Relaxed point defects in SeMg3S2 (P-3m1)

Each is one defect in a periodic cell, named by the atoms that it adds and removes. Nearby atoms may have rearranged, and its site needn't be the most stable one. Unless it was free, the lattice is the bulk crystal's, which may come from another functional.

One S vacancy (Mg27S17Se9, charge -2), relaxed in r2SCAN+rVV10:
53
Lattice="-11.1977 0 0 -5.5988 -9.6975 0 -5.5988 3.2325 9.1463" pbc="T T T"
Se -7.547 0.044 0.126
Mg -16.773 -7.557 1.629
Mg -13.058 -7.522 1.607
Mg -9.332 -7.54 1.597
Mg -14.919 -4.314 1.61
Mg -11.198 -4.314 1.573
Mg -7.468 -4.315 1.596
Mg -13.059 -1.091 1.612
Mg -9.35 -1.1 1.606
Mg -5.619 -1.071 1.587
S -9.248 1.024 2.97
S -18.667 -8.582 3.098
S -16.833 -5.407 3.097
S -13.084 -5.402 3.101
S -9.344 -5.383 3.067
S -14.937 -2.157 3.095
S -7.446 -2.171 3.088
S -11.199 -2.135 3.101
S -5.578 1.064 3.087
Mg -11.213 -6.456 4.557
Mg -16.808 -3.267 4.585
Mg -13.073 -3.231 4.58
Mg -9.351 -3.23 4.558
Mg -14.91 0.021 4.584
Mg -7.468 -0.001 4.56
Mg -15.064 -6.681 4.661
Mg -18.568 -6.522 4.726
Mg -11.081 0.22 4.662
S -9.401 -7.5 6.019
S -7.54 -4.277 6.021
S -5.576 -1.092 6.049
S -14.958 -4.364 6.054
S -11.22 -4.302 6.06
S -9.258 -1.116 6.091
S -13.035 -1.031 6.055
S -7.396 2.105 6.092
Mg -9.478 1.159 7.331
Mg -16.918 -5.628 7.446
Mg -12.919 1.298 7.447
Mg -13.088 -5.415 7.519
Mg -9.322 -5.397 7.541
Mg -14.919 -2.164 7.526
Mg -11.19 -2.128 7.518
Mg -7.449 -2.16 7.551
Mg -5.588 1.063 7.552
Se -11.219 -6.451 9.137
Se -16.792 -3.277 9.108
Se -13.054 -3.241 9.133
Se -9.355 -3.226 9.136
Se -14.893 0.012 9.107
Se -11.169 0.011 9.129
Se -7.473 0.001 9.14
Se -9.331 3.196 9.131

One S vacancy (Mg27S17Se9, charge -1, atomic moments summing to 0.3 μB), relaxed in r2SCAN+rVV10:
53
Lattice="-11.1977 0 0 -5.5988 -9.6975 0 -5.5988 3.2325 9.1463" pbc="T T T"
Se -7.503 0.017 0.062
Mg -16.785 -7.552 1.615
Mg -13.067 -7.542 1.603
Mg -9.336 -7.544 1.597
Mg -14.927 -4.317 1.604
Mg -11.197 -4.315 1.584
Mg -7.468 -4.31 1.597
Mg -13.059 -1.082 1.605
Mg -9.337 -1.081 1.604
Mg -5.614 -1.073 1.592
S -9.3 1.058 3.033
S -18.666 -8.598 3.093
S -16.82 -5.4 3.091
S -13.086 -5.402 3.095
S -9.331 -5.391 3.079
S -14.933 -2.157 3.085
S -7.457 -2.163 3.088
S -11.2 -2.134 3.095
S -5.591 1.069 3.088
Mg -15.027 -6.578 4.63
Mg -18.599 -6.505 4.642
Mg -11.206 -6.462 4.561
Mg -16.804 -3.249 4.574
Mg -13.065 -3.236 4.573
Mg -9.342 -3.233 4.561
Mg -14.924 0.009 4.574
Mg -7.473 0.002 4.559
Mg -11.15 0.138 4.631
S -9.349 -7.523 6.034
S -7.494 -4.311 6.034
S -14.949 -4.349 6.054
S -11.203 -4.312 6.061
S -9.305 -1.086 6.071
S -5.595 -1.083 6.051
S -13.042 -1.046 6.054
S -7.446 2.132 6.071
Mg -9.422 1.127 7.439
Mg -16.849 -5.547 7.471
Mg -13.075 -5.403 7.533
Mg -9.318 -5.399 7.544
Mg -14.927 -2.16 7.531
Mg -7.462 -2.162 7.544
Mg -11.192 -2.143 7.533
Mg -5.594 1.074 7.544
Mg -12.957 1.196 7.473
Se -11.205 -6.459 9.138
Se -16.796 -3.267 9.114
Se -13.06 -3.237 9.138
Se -9.342 -3.234 9.138
Se -14.904 0.012 9.115
Se -11.181 0.005 9.14
Se -7.474 0.002 9.134
Se -9.331 3.21 9.14

One Se vacancy (Mg27S18Se8, charge -2), relaxed in r2SCAN+rVV10:
53
Lattice="-11.1977 0 0 -5.5988 -9.6975 0 -5.5988 3.2325 9.1463" pbc="T T T"
Se -11.198 -6.465 0.013
Se -9.353 -3.177 0.009
Se -7.524 -0.011 0.009
Mg -16.81 -7.913 1.496
Mg -12.756 -0.884 1.501
Mg -9.639 -0.902 1.512
Mg -13.087 -7.561 1.62
Mg -9.302 -7.561 1.627
Mg -14.939 -4.305 1.601
Mg -11.194 -4.281 1.621
Mg -7.452 -4.306 1.606
Mg -5.597 -1.09 1.606
S -11.201 -8.614 3.059
S -16.796 -5.402 3.068
S -13.064 -5.388 3.051
S -9.337 -5.388 3.058
S -7.45 -2.164 3.084
S -14.917 -2.149 3.067
S -11.167 -2.202 3.174
S -13.115 1.106 3.189
S -9.277 1.074 3.173
Mg -11.194 -6.466 4.573
Mg -14.949 -6.439 4.562
Mg -7.45 -6.444 4.567
Mg -13.095 -3.23 4.562
Mg -9.298 -3.236 4.575
Mg -5.598 -3.233 4.569
Mg -11.199 0 4.564
Mg -7.445 -0.029 4.575
Mg -3.744 -0.023 4.567
S -9.277 -7.574 5.948
S -13.117 -7.54 5.963
S -11.226 -4.265 5.964
S -14.944 -4.302 6.052
S -7.48 -4.32 6.073
S -13.056 -1.078 6.079
S -9.331 -1.078 6.088
S -5.597 -1.06 6.072
S -11.194 2.148 6.08
Mg -16.796 -5.376 7.531
Mg -14.94 -2.163 7.531
Mg -11.201 -2.186 7.517
Mg -7.454 -2.162 7.536
Mg -13.091 1.093 7.512
Mg -9.306 1.096 7.517
Mg -12.749 -5.569 7.628
Mg -9.631 -5.581 7.629
Mg -5.581 1.438 7.633
Se -14.869 -6.457 9.129
Se -13.04 -3.292 9.13
Se -9.367 -3.295 9.142
Se -11.194 0 9.125
Se -7.428 0.061 9.141

One Se vacancy (Mg27S18Se8, charge -1, atomic moments summing to 0.3 μB), relaxed in r2SCAN+rVV10:
53
Lattice="-11.1977 0 0 -5.5988 -9.6975 0 -5.5988 3.2325 9.1463" pbc="T T T"
Se -11.197 -6.465 0.007
Se -9.35 -3.191 0.002
Se -7.51 -0.005 0.002
Mg -16.804 -7.804 1.511
Mg -9.551 -0.952 1.514
Mg -12.846 -0.945 1.515
Mg -13.074 -7.551 1.612
Mg -9.316 -7.552 1.617
Mg -14.939 -4.305 1.607
Mg -11.195 -4.297 1.614
Mg -7.452 -4.306 1.61
Mg -5.596 -1.091 1.61
S -16.795 -5.408 3.066
S -13.063 -5.389 3.066
S -9.335 -5.388 3.069
S -11.186 -2.178 3.128
S -7.466 -2.155 3.075
S -14.911 -2.147 3.065
S -13.089 1.09 3.137
S -9.306 1.077 3.127
S -5.601 1.08 3.068
Mg -11.196 -6.466 4.572
Mg -7.455 -6.451 4.567
Mg -14.942 -6.444 4.567
Mg -13.088 -3.233 4.568
Mg -9.306 -3.233 4.57
Mg -5.598 -3.233 4.569
Mg -11.198 -0.001 4.566
Mg -7.452 -0.023 4.57
Mg -3.74 -0.016 4.568
S -9.304 -7.558 5.999
S -13.087 -7.543 6.01
S -11.208 -4.29 6.009
S -16.793 -7.548 6.07
S -14.928 -4.312 6.061
S -7.483 -4.321 6.072
S -13.058 -1.078 6.069
S -9.331 -1.078 6.072
S -5.598 -1.057 6.072
Mg -16.796 -5.376 7.527
Mg -14.94 -2.162 7.526
Mg -11.198 -2.171 7.524
Mg -7.454 -2.162 7.53
Mg -13.078 1.085 7.522
Mg -9.319 1.086 7.525
Mg -12.838 -5.517 7.625
Mg -9.542 -5.52 7.618
Mg -5.589 1.332 7.622
Se -14.884 -6.46 9.135
Se -13.044 -3.276 9.135
Se -9.358 -3.28 9.142
Se -11.196 -0.001 9.13
Se -7.437 0.045 9.142

One interstitial S atom (Mg27S19Se9, charge -2), loosely relaxed in r2SCAN+rVV10:
55
Lattice="-11.1977 0 0 -5.5988 -9.6975 0 -5.5988 3.2325 9.1463" pbc="T T T"
Se -3.739 -6.465 0.001
Mg -16.804 -7.572 1.637
Mg -12.983 -7.489 1.595
Mg -9.412 -7.498 1.583
Mg -11.205 -4.408 1.594
Mg -14.913 -4.322 1.618
Mg -7.485 -4.325 1.615
Mg -13.033 -1.06 1.628
Mg -9.299 -1.091 1.634
Mg -5.596 -1.056 1.615
S -11.149 -0.026 2.574
S -7.906 -8.362 3.137
S -16.799 -5.378 3.075
S -13.08 -5.38 3.082
S -9.315 -5.387 3.079
S -14.94 -2.16 3.073
S -7.459 -2.161 3.081
S -5.59 1.059 3.077
S -14.457 -8.341 3.174
S -11.208 -2.702 3.173
Mg -14.87 -6.453 4.549
Mg -7.525 -6.463 4.541
Mg -13.048 -3.293 4.549
Mg -5.602 -3.232 4.536
Mg -3.761 0.049 4.536
Mg -11.198 -6.467 4.569
Mg -9.36 -3.297 4.55
Mg -7.423 0.054 4.551
Mg -11.188 -0.007 4.852
S -16.798 -7.527 6.055
S -14.942 -4.304 6.054
S -11.192 -4.309 6.083
S -7.457 -4.31 6.06
S -13.081 -1.086 6.056
S -9.313 -1.09 6.061
S -5.595 -1.087 6.058
S -7.465 2.147 6.08
S -3.726 2.149 6.08
Mg -16.804 -5.434 7.53
Mg -13.069 -5.387 7.488
Mg -9.356 -5.395 7.511
Mg -11.195 -2.196 7.548
Mg -14.895 -2.127 7.533
Mg -7.504 -2.137 7.533
Mg -13.098 1.097 7.549
Mg -9.297 1.094 7.547
Mg -5.608 1.095 7.508
Se -11.234 -6.453 8.781
Se -18.673 -6.464 9.144
Se -16.799 -3.234 9.08
Se -13.067 -3.221 9.134
Se -14.936 0.007 9.145
Se -11.202 0.001 9.13
Se -7.473 -0.002 9.144
Se -9.345 3.227 9.133

One interstitial S atom (Mg27S19Se9, charge -1, atomic moments summing to 0.7 μB), relaxed in r2SCAN+rVV10:
55
Lattice="-11.1977 0 0 -5.5988 -9.6975 0 -5.5988 3.2325 9.1463" pbc="T T T"
Se -7.458 -6.475 0.002
Se -3.722 -0.004 0.002
Mg -9.144 -1.191 1.393
Mg -12.982 -7.452 1.532
Mg -11.236 -4.429 1.531
Mg -9.357 -7.529 1.602
Mg -14.937 -4.308 1.602
Mg -7.469 -4.348 1.607
Mg -5.57 -1.058 1.607
Mg -16.751 -7.706 1.707
Mg -12.9 -1.037 1.707
S -10.717 -0.276 2.818
S -11.189 -8.609 3.065
S -7.704 -8.481 3.093
S -14.53 -8.19 3.136
S -13.097 -5.369 3.066
S -9.339 -5.403 3.065
S -5.623 -5.369 3.073
S -11.368 -2.718 3.133
S -7.486 -2.145 3.055
S -3.759 -2.144 3.071
Mg -7.524 -6.446 4.525
Mg -9.399 -3.242 4.52
Mg -5.639 -3.21 4.525
Mg -3.778 0.04 4.524
Mg -7.492 0.061 4.521
Mg -14.915 -6.354 4.59
Mg -11.232 -6.447 4.553
Mg -13.152 -3.303 4.589
Mg -11.283 0.049 5
S -7.487 -4.293 6.036
S -5.626 -1.071 6.034
S -16.806 -7.483 6.071
S -13.067 -7.526 6.078
S -9.338 -7.54 6.059
S -14.967 -4.29 6.071
S -11.215 -4.317 6.079
S -13.122 -1.101 6.071
S -9.335 -1.076 6.061
Mg -16.79 -5.398 7.529
Mg -13.057 -5.393 7.528
Mg -9.365 -5.361 7.499
Mg -14.92 -2.159 7.528
Mg -7.512 -2.13 7.52
Mg -13.117 1.107 7.543
Mg -5.641 1.088 7.498
Mg -11.202 -2.202 7.569
Mg -9.293 1.103 7.569
Se -11.214 -6.461 8.927
Se -18.641 -6.43 9.11
Se -16.79 -3.238 9.074
Se -9.35 -3.222 9.135
Se -14.95 -0.041 9.108
Se -11.229 0.017 9.113
Se -7.486 0.005 9.133

One interstitial Se atom (Mg27S18Se10, charge -2), loosely relaxed in r2SCAN+rVV10:
55
Lattice="-11.1977 0 0 -5.5988 -9.6975 0 -5.5988 3.2325 9.1463" pbc="T T T"
Se -11.171 -6.452 0.005
Se -7.461 -0.031 0.004
Mg -13.085 -7.534 1.279
Mg -16.85 -7.602 1.615
Mg -9.296 -7.597 1.633
Mg -7.465 -4.312 1.633
Mg -14.907 -4.232 1.612
Mg -11.214 -4.242 1.62
Mg -13.062 -1.076 1.611
Mg -9.398 -1.098 1.616
Mg -5.53 -1.085 1.628
S -13.062 -4.814 2.975
S -9.828 0.782 2.971
S -5.128 0.8 3.019
S -18.671 -8.597 3.098
S -9.318 -5.381 3.095
S -5.625 -5.372 3.076
S -14.951 -2.16 3.095
S -11.18 -2.165 3.093
S -7.464 -2.176 3.087
Se -13.115 -7.519 3.649
Mg -7.47 -6.488 4.562
Mg -15.061 -6.385 4.558
Mg -11.134 -6.443 4.595
Mg -9.351 -3.221 4.558
Mg -5.58 -3.216 4.559
Mg -13.056 -3.138 4.577
Mg -11.273 -0.05 4.576
Mg -7.444 -0.083 4.577
Mg -14.844 -0.049 4.587
S -20.493 -7.536 6.082
S -16.799 -7.537 6.067
S -14.941 -4.305 6.07
S -11.177 -4.298 6.073
S -7.46 -4.311 6.082
S -16.783 -1.111 6.083
S -13.061 -1.076 6.104
S -9.328 -1.094 6.067
S -7.404 2.134 6.528
Mg -16.774 -5.402 7.548
Mg -14.959 -2.185 7.538
Mg -11.168 -2.167 7.534
Mg -7.466 -2.128 7.548
Mg -13.051 1.122 7.536
Mg -13.054 -5.414 7.576
Mg -9.353 -5.401 7.55
Mg -16.781 1.072 7.605
Mg -9.294 1.089 7.569
Se -14.94 -6.458 9.13
Se -11.189 -6.457 9.133
Se -13.069 -3.219 9.139
Se -9.371 -3.209 9.141
Se -14.904 -0.013 9.142
Se -11.212 0 9.134
Se -7.466 -0.009 9.13

One interstitial Se atom (Mg27S18Se10, charge -1, atomic moments summing to 0.6 μB), loosely relaxed in r2SCAN+rVV10:
55
Lattice="-11.1977 0 0 -5.5988 -9.6975 0 -5.5988 3.2325 9.1463" pbc="T T T"
Se -7.442 -6.48 0.021
Se -5.568 -3.239 0.02
Se -3.718 -0.005 0.007
Mg -12.984 -7.578 1.083
Mg -16.786 -7.608 1.647
Mg -7.433 -4.326 1.641
Mg -11.114 -4.235 1.596
Mg -9.35 -1.201 1.579
Mg -13.021 -1.096 1.638
Mg -9.288 -7.586 1.661
Mg -14.856 -4.292 1.657
Mg -5.535 -1.087 1.66
S -12.896 -4.806 3.04
S -9.803 0.611 3.008
S -16.81 -5.374 3.098
S -9.306 -5.393 3.102
S -11.159 -2.182 3.108
S -7.445 -2.17 3.1
S -14.928 -2.141 3.11
S -5.333 0.93 3.091
S -13.08 1.075 3.111
Se -13.581 -7.315 3.349
Mg -11.308 -6.501 4.504
Mg -7.472 0.087 4.52
Mg -7.506 -6.483 4.569
Mg -9.332 -3.231 4.578
Mg -5.601 -3.184 4.569
Mg -13.024 -3.116 4.644
Mg -14.895 -0.015 4.572
Mg -11.287 -0.089 4.656
Mg -15.214 -6.282 4.769
S -9.314 -7.545 6.072
S -18.634 -4.323 6.1
S -14.919 -4.272 6.104
S -11.174 -4.305 6.087
S -13.06 -1.079 6.122
S -9.315 -1.09 6.082
S -5.587 -1.085 6.072
S -11.214 2.136 6.098
S -7.389 2.126 6.322
Mg -9.367 -5.409 7.518
Mg -14.92 -2.158 7.534
Mg -7.463 -2.113 7.519
Mg -13.051 1.078 7.535
Mg -16.767 -5.401 7.577
Mg -13.012 -5.424 7.578
Mg -11.155 -2.174 7.563
Mg -9.268 1.062 7.575
Mg -5.587 1.077 7.573
Se -16.715 -3.192 9.128
Se -9.352 -3.219 9.135
Se -18.638 -0.004 9.139
Se -14.881 -0.03 9.126
Se -16.783 3.214 9.132
Se -13.055 3.152 9.129

One interstitial Mg atom (Mg28S18Se9, charge +2), loosely relaxed in r2SCAN+rVV10:
55
Lattice="-11.1977 0 0 -5.5988 -9.6975 0 -5.5988 3.2325 9.1463" pbc="T T T"
Se -13.06 -3.234 0.006
Se -5.599 -3.235 0.006
Se -3.73 0.003 0.007
Mg -14.924 -8.62 0.817
Mg -9.332 -7.544 1.592
Mg -14.928 -4.266 1.628
Mg -11.199 -4.309 1.59
Mg -7.462 -4.308 1.591
Mg -13.102 -1.101 1.63
Mg -5.557 -1.101 1.629
Mg -5.965 -7.33 1.741
Mg -9.329 -1.497 1.746
Mg -12.698 -7.334 1.751
S -16.802 -5.353 3.115
S -13.062 -5.351 3.117
S -9.332 -5.386 3.083
S -14.929 -2.155 3.1
S -11.227 -2.174 3.116
S -7.435 -2.177 3.114
S -13.096 1.066 3.115
S -9.327 1.078 3.132
S -5.563 1.063 3.117
Mg -18.662 -6.464 4.589
Mg -11.195 -6.463 4.591
Mg -14.93 -6.442 4.6
Mg -16.78 -3.222 4.586
Mg -13.079 -3.223 4.586
Mg -9.331 -3.233 4.591
Mg -14.929 -0.018 4.587
Mg -11.216 -0.01 4.598
Mg -7.444 -0.013 4.602
S -11.221 -4.295 6.049
S -7.44 -4.297 6.049
S -16.795 -7.544 6.055
S -13.062 -7.542 6.056
S -14.931 -4.302 6.052
S -13.07 -1.08 6.051
S -9.332 -1.078 6.056
S -5.591 -1.081 6.054
S -3.73 2.13 6.05
Mg -9.33 -5.387 7.171
Mg -16.754 -5.385 7.512
Mg -13.104 -5.381 7.511
Mg -14.933 -2.153 7.497
Mg -11.224 -2.122 7.511
Mg -7.443 -2.123 7.514
Mg -13.045 1.04 7.512
Mg -5.615 1.044 7.515
Mg -9.329 1.077 7.549
Se -16.772 -3.22 9.099
Se -13.095 -3.215 9.098
Se -9.338 -3.168 9.131
Se -14.928 -0.027 9.099
Se -12.999 3.196 9.131
Se -5.655 3.208 9.135

One interstitial Mg atom (Mg28S18Se9, charge +1, atomic moments summing to 0.3 μB), loosely relaxed in r2SCAN+rVV10:
55
Lattice="-11.1977 0 0 -5.5988 -9.6975 0 -5.5988 3.2325 9.1463" pbc="T T T"
Se -13.056 -3.232 0.001
Se -13.135 -9.657 0.069
Mg -15.211 -8.448 0.953
Mg -9.355 -7.557 1.589
Mg -14.926 -4.289 1.597
Mg -11.193 -4.312 1.586
Mg -7.463 -4.281 1.59
Mg -13.081 -1.093 1.603
Mg -5.58 -1.086 1.625
Mg -12.746 -7.393 1.711
Mg -9.302 -1.414 1.708
Mg -6.149 -7.225 1.809
S -13.048 -5.367 3.1
S -9.313 -5.398 3.075
S -16.792 -5.308 3.14
S -14.92 -2.164 3.093
S -11.204 -2.183 3.098
S -7.424 -2.192 3.113
S -13.13 1.035 3.142
S -5.547 1.058 3.114
S -9.19 0.99 3.237
Mg -18.674 -6.456 4.622
Mg -14.918 -6.484 4.578
Mg -11.187 -6.471 4.588
Mg -16.767 -3.235 4.58
Mg -13.066 -3.228 4.577
Mg -9.32 -3.235 4.589
Mg -14.911 -0.026 4.581
Mg -11.175 -0.004 4.574
Mg -7.409 -0.035 4.619
S -14.92 -4.321 6.041
S -11.203 -4.31 6.033
S -7.437 -4.316 6.048
S -13.044 -1.077 6.045
S -5.565 -1.097 6.038
S -3.712 2.135 6.048
S -16.802 -7.539 6.066
S -13.058 -7.535 6.054
S -9.337 -1.083 6.057
Mg -9.327 -5.391 7.273
Mg -16.783 -5.392 7.529
Mg -13.077 -5.405 7.519
Mg -14.912 -2.164 7.485
Mg -11.19 -2.135 7.523
Mg -7.409 -2.112 7.49
Mg -5.606 1.01 7.491
Mg -13.055 1.072 7.534
Mg -9.316 1.069 7.538
Se -9.225 -3.095 9.028
Se -5.66 3.075 9.037
Se -16.749 -3.226 9.096
Se -13.113 -3.206 9.056
Se -14.913 -0.039 9.1
Se -11.203 0.024 9.145
Se -9.349 3.227 9.144

S in place of one Mg atom (Mg26S19Se9, charge +2), loosely relaxed in r2SCAN+rVV10:
54
Lattice="-11.1977 0 0 -5.5988 -9.6975 0 -5.5988 3.2325 9.1463" pbc="T T T"
Se -5.603 -3.258 0.017
Se -7.491 0.005 0.025
Se -3.724 -0.001 0.018
Se -16.814 -9.574 0.155
Se -15.054 -6.526 0.156
Se -7.355 -6.537 0.154
S -5.605 -7.545 1.337
Mg -11.201 -4.317 1.639
Mg -5.607 -1.085 1.611
Mg -13.021 -7.578 1.686
Mg -9.385 -7.584 1.681
Mg -14.934 -4.252 1.681
Mg -7.465 -4.256 1.681
Mg -13.122 -1.116 1.681
Mg -9.288 -1.111 1.685
S -16.794 -5.372 3.091
S -13.068 -5.392 3.102
S -9.331 -5.397 3.104
S -14.94 -2.159 3.112
S -11.202 -2.164 3.104
S -7.469 -2.162 3.111
S -13.088 1.049 3.093
S -9.32 1.06 3.103
S -5.602 1.069 3.111
Mg -18.645 -6.487 4.557
Mg -14.951 -6.482 4.56
Mg -11.2 -6.454 4.585
Mg -9.35 -3.251 4.587
Mg -5.602 -3.256 4.552
Mg -13.054 -3.249 4.588
Mg -11.203 0.013 4.56
Mg -7.479 0 4.556
Mg -3.718 0.002 4.552
S -5.598 -1.086 5.958
S -16.799 -7.548 6.071
S -14.932 -4.293 6.089
S -11.203 -4.317 6.142
S -7.472 -4.301 6.088
S -13.087 -1.101 6.089
S -9.316 -1.102 6.087
S -7.443 2.139 6.089
S -3.754 2.143 6.09
Mg -15.053 -2.093 7.412
Mg -7.345 -2.096 7.405
Mg -5.597 0.933 7.408
Mg -13.132 -5.431 7.471
Mg -9.273 -5.43 7.472
Mg -11.201 -2.088 7.469
Mg -16.802 -5.417 7.561
Mg -13.049 1.082 7.56
Mg -9.351 1.078 7.559
Se -16.802 -3.222 9.131
Se -18.645 -0.019 9.118
Se -14.951 -0.016 9.129

S in place of one Mg atom (Mg26S19Se9, charge -2), loosely relaxed in r2SCAN+rVV10:
54
Lattice="-11.1977 0 0 -5.5988 -9.6975 0 -5.5988 3.2325 9.1463" pbc="T T T"
Se -13.054 -9.655 0.026
Se -11.222 -6.483 0.032
Se -5.568 -3.216 0.022
Mg -14.932 -4.317 1.544
Mg -13.118 -7.57 1.628
Mg -9.309 -7.55 1.575
Mg -11.158 -4.282 1.595
Mg -7.429 -4.335 1.592
Mg -5.55 -1.071 1.598
Mg -16.788 -7.595 1.652
Mg -13.013 -1.053 1.656
Mg -9.374 -1.051 1.699
S -14.863 -8.594 3.049
S -7.569 -8.552 2.952
S -13.049 -5.444 3.037
S -11.18 -2.256 3.023
S -7.443 -2.168 3.049
S -3.743 -2.194 3.006
S -16.774 -5.379 3.052
S -9.303 -5.378 3.067
S -5.582 1.048 3.092
Mg -12.977 -3.402 4.381
Mg -14.9 -6.506 4.53
Mg -18.588 -6.556 4.555
Mg -11.134 -6.497 4.556
Mg -16.767 -3.236 4.561
Mg -9.325 -3.185 4.567
Mg -14.805 -0.018 4.564
Mg -7.498 -0.011 4.567
S -12.167 0.073 5.862
S -13.005 -7.533 6.045
S -11.158 -4.356 6.027
S -14.927 -4.348 6.036
S -7.444 -4.333 6.032
S -13.406 -1.686 5.959
S -5.591 -1.079 6.035
S -9.324 -7.527 6.055
S -16.641 -7.314 6.064
S -9.144 -1.16 6.111
Mg -11.217 -1.986 7.356
Mg -9.344 1.038 7.441
Mg -16.758 -5.364 7.536
Mg -13.039 -5.375 7.523
Mg -9.324 -5.356 7.508
Mg -7.45 -2.171 7.529
Mg -5.59 1.061 7.505
Mg -15.03 -2.224 7.647
Mg -13.082 1.231 7.686
Se -13.018 -3.233 9.123
Se -9.355 -3.232 9.12
Se -18.635 0.009 9.135
Se -14.894 -0.011 9.103
Se -16.761 3.213 9.127
Se -9.292 3.217 9.118

S in place of one Mg atom (Mg26S19Se9, charge -4), loosely relaxed in r2SCAN+rVV10:
54
Lattice="-11.1977 0 0 -5.5988 -9.6975 0 -5.5988 3.2325 9.1463" pbc="T T T"
Se -11.196 -6.487 0.032
Se -9.311 -3.228 0.032
Se -1.885 -3.226 0.027
Mg -13.106 -7.592 1.598
Mg -9.263 -7.597 1.604
Mg -14.996 -4.318 1.604
Mg -11.197 -4.313 1.596
Mg -7.384 -4.347 1.605
Mg -5.597 -1.081 1.624
Mg -13.093 -1.022 1.603
Mg -9.31 -1.021 1.598
S -16.861 -7.505 2.482
S -11.205 -8.607 3.049
S -14.914 -2.167 3.047
S -13.069 -5.393 3.086
S -9.319 -5.395 3.082
S -11.196 -2.153 3.084
S -7.481 -2.158 3.053
S -5.584 -4.786 3.234
S -8.852 0.798 3.209
S -2.382 0.759 3.232
Mg -15.239 -6.622 4.036
Mg -11.218 0.345 4.034
Mg -7.216 -6.612 4.105
Mg -11.201 -6.512 4.56
Mg -13.1 -3.213 4.561
Mg -9.295 -3.209 4.561
Mg -16.795 -3.056 4.728
Mg -15.085 -0.094 4.728
Mg -7.337 -0.076 4.705
S -16.779 -7.552 5.999
S -11.191 -4.317 6.028
S -13.02 -7.542 6.094
S -9.351 -7.529 6.081
S -14.906 -4.28 6.094
S -7.49 -4.301 6.083
S -13.079 -1.117 6.095
S -9.311 -1.12 6.095
S -16.809 -1.075 6.188
Mg -16.79 -5.394 7.433
Mg -13.056 1.072 7.433
Mg -9.331 1.074 7.434
Mg -13.039 -5.375 7.569
Mg -9.361 -5.373 7.584
Mg -14.853 -2.203 7.594
Mg -11.197 -2.187 7.569
Mg -7.545 -2.209 7.601
Mg -5.594 1.169 7.6
Se -18.624 -6.489 9.065
Se -14.969 -6.487 9.064
Se -20.481 -3.201 9.129
Se -13.116 -3.205 9.103
Se -11.2 0.041 9.067
Se -16.803 3.173 9.129

S in place of one Mg atom (Mg26S19Se9, charge +1, atomic moments summing to 0.7 μB), loosely relaxed in r2SCAN+rVV10:
54
Lattice="-11.1977 0 0 -5.5988 -9.6975 0 -5.5988 3.2325 9.1463" pbc="T T T"
Se -11.193 -6.471 0
Se -5.608 -3.242 0.019
Se -7.491 0.007 0.021
Se -3.732 -0.01 0.014
Se -7.336 -6.525 0.14
Se -15.053 -6.473 0.164
S -5.591 -7.433 1.256
Mg -11.2 -4.326 1.629
Mg -13.075 -1.094 1.637
Mg -9.336 -1.091 1.641
Mg -5.611 -1.079 1.62
Mg -13.037 -7.58 1.691
Mg -9.361 -7.594 1.686
Mg -7.443 -4.259 1.714
Mg -14.961 -4.248 1.722
S -13.06 -5.39 3.121
S -9.328 -5.401 3.114
S -11.204 -2.187 3.101
S -14.922 -2.135 3.105
S -7.489 -2.137 3.107
S -13.1 1.038 3.097
S -9.305 1.051 3.1
S -5.603 1.073 3.104
S -16.801 -5.232 3.227
Mg -18.629 -6.492 4.544
Mg -14.968 -6.483 4.546
Mg -11.203 0.027 4.522
Mg -7.501 0.016 4.541
Mg -3.703 0.016 4.542
Mg -11.198 -6.468 4.597
Mg -9.344 -3.25 4.591
Mg -13.059 -3.246 4.598
Mg -5.602 -3.197 4.598
S -5.603 -1.054 5.988
S -7.483 2.129 6.046
S -14.906 -4.285 6.133
S -11.196 -4.318 6.145
S -7.498 -4.287 6.132
S -13.074 -1.097 6.082
S -9.331 -1.093 6.072
S -11.202 2.146 6.074
S -3.723 2.125 6.051
Mg -15.046 -2.095 7.416
Mg -7.361 -2.105 7.413
Mg -13.086 -5.481 7.502
Mg -9.32 -5.479 7.501
Mg -11.199 -2.076 7.457
Mg -5.605 0.994 7.482
Mg -16.803 -5.414 7.555
Mg -13.062 1.08 7.558
Mg -9.342 1.072 7.554
Se -18.69 -0.097 9.126
Se -14.905 -0.091 9.138
Se -16.809 3.078 9.102

S in place of one Mg atom (Mg26S19Se9, charge -1, atomic moments summing to 0.7 μB), relaxed in r2SCAN+rVV10:
54
Lattice="-11.1977 0 0 -5.5988 -9.6975 0 -5.5988 3.2325 9.1463" pbc="T T T"
Se -13.048 -9.666 0.021
Se -14.935 -6.489 0
Se -11.214 -6.468 0.033
Se -7.429 -6.49 0.005
Se -3.695 -0.013 0.008
Mg -14.93 -4.311 1.534
Mg -13.105 -7.581 1.633
Mg -9.324 -7.555 1.608
Mg -11.155 -4.279 1.579
Mg -7.442 -4.323 1.579
Mg -5.569 -1.094 1.578
Mg -16.77 -7.607 1.68
Mg -13.004 -1.071 1.659
Mg -9.371 -1.053 1.692
S -13.044 -5.443 3.033
S -5.573 -5.361 3.033
S -11.177 -2.264 3.021
S -7.44 -2.167 3.042
S -3.742 -2.185 3.027
S -14.863 -8.597 3.058
S -7.543 -8.582 3.057
S -9.304 -5.39 3.068
S -5.604 1.059 3.077
Mg -12.966 -3.412 4.383
Mg -14.884 -6.486 4.516
Mg -3.774 -0.005 4.515
Mg -18.601 -6.464 4.552
Mg -11.145 -6.495 4.554
Mg -16.776 -3.243 4.559
Mg -9.332 -3.185 4.558
Mg -7.533 -0.018 4.571
S -12.154 0.106 5.71
S -13.011 -7.538 6.046
S -9.313 -7.547 6.041
S -11.148 -4.376 6.042
S -14.9 -4.302 6.043
S -7.452 -4.308 6.04
S -13.287 -1.635 5.966
S -5.591 -1.082 6.039
S -16.633 -7.265 6.056
S -9.228 -1.154 6.119
Mg -9.321 1.071 7.449
Mg -13.047 -5.397 7.529
Mg -9.313 -5.387 7.518
Mg -11.119 -2.213 7.501
Mg -7.471 -2.158 7.536
Mg -5.594 1.072 7.52
Mg -16.75 -5.332 7.557
Mg -15.025 -2.206 7.634
Mg -13.08 1.26 7.627
Se -14.881 -0.003 9.079
Se -11.193 -0.01 9.06
Se -7.449 0.009 9.13
Se -16.767 3.216 9.142
